Relaxed structures: Pnma NiSi(001) on Fm-3m Ni(110)

1 cell of NiSi(001) on 2 of Ni(110), with [010] along [001]; the film is strained by +4.2% and −4.0% in the plane and −0.8% along its normal. The learned potential PET-MAD placed the film on the substrate, for up to three pairs of terminations. DFT then relaxed up to 6 Å on each side of the interface, with the rest of the substrate held and the rest of the film rigid, and the same atoms of each slab alone.

The interface (30 Ni and 10 Si atoms), relaxed in r2SCAN+rVV10:
40
Lattice="0 3.469 0 -4.9059 0 0 0 0 38.4" pbc="T T F"
Ni -3.679 1.734 6.856
Ni -1.226 1.734 6.856
Ni -2.453 0 8.083
Ni 0 0 8.083
Ni -3.679 1.734 9.309
Ni -1.226 1.734 9.309
Ni -2.453 0 10.536
Ni 0 0 10.536
Ni -3.679 1.734 11.762
Ni -1.226 1.734 11.762
Ni -4.901 0 12.976
Ni -2.449 0 12.991
Ni -3.666 1.736 14.209
Ni -1.219 1.733 14.199
Ni -4.89 0 15.402
Ni -2.44 0 15.467
Ni -1.22 1.735 16.646
Ni -3.636 1.735 16.684
Ni -4.86 0.001 17.766
Ni -2.377 0 17.959
Si -0.728 1.735 19.003
Ni -3.945 0 19.891
Ni -1.47 0 20.383
Si -2.966 1.735 20.916
Si -4.748 0 21.987
Ni -1.354 1.734 22.508
Ni -3.801 1.734 23.196
Si -2.275 0 23.706
Si -0.528 1.735 24.722
Ni -3.912 3.468 25.268
Ni -1.458 3.467 25.926
Si -2.981 1.734 26.473
Si -4.725 0.001 27.473
Ni -1.335 1.735 28.001
Ni -3.811 1.735 28.669
Si -2.31 0.001 29.123
Si -0.548 1.737 30.268
Ni -3.997 0.002 30.659
Ni -1.573 0.002 31.297
Si -2.995 1.735 31.563

The slab of Fm-3m Ni(110) alone (20 Ni atoms), relaxed in r2SCAN+rVV10:
20
Lattice="0 3.469 0 -4.9059 0 0 0 0 25.6" pbc="T T F"
Ni -3.679 1.734 7.281
Ni -1.226 1.734 7.281
Ni -2.453 0 8.507
Ni 0 0 8.507
Ni -3.679 1.734 9.734
Ni -1.226 1.734 9.734
Ni -2.453 0 10.96
Ni 0 0 10.96
Ni -3.679 1.734 12.187
Ni -1.226 1.734 12.187
Ni -2.453 0 13.416
Ni 0 0 13.416
Ni -3.679 1.734 14.631
Ni -1.226 1.734 14.631
Ni -2.453 0 15.87
Ni 0 0 15.87
Ni -3.679 1.734 17.109
Ni -1.226 1.734 17.109
Ni -2.453 0 18.216
Ni 0 0 18.216

The strained slab of Pnma NiSi(001) alone (10 Ni and 10 Si atoms), relaxed in r2SCAN+rVV10:
20
Lattice="0 3.469 0 -4.9059 0 0 0 0 25.6" pbc="T T F"
Si -0.458 1.733 6.818
Ni -3.948 3.467 7.074
Ni -1.466 3.467 7.711
Si -2.936 1.733 8.107
Si -4.699 3.467 9.238
Ni -1.31 1.732 9.711
Ni -3.748 1.732 10.387
Si -2.216 3.467 10.913
Si -0.469 1.732 11.924
Ni -3.853 3.466 12.471
Ni -1.399 3.465 13.128
Si -2.922 1.731 13.675
Si -4.666 3.467 14.676
Ni -1.276 1.732 15.204
Ni -3.752 1.732 15.872
Si -2.251 3.467 16.325
Si -0.489 1.734 17.471
Ni -3.937 3.468 17.862
Ni -1.514 3.468 18.5
Si -2.936 1.732 18.765
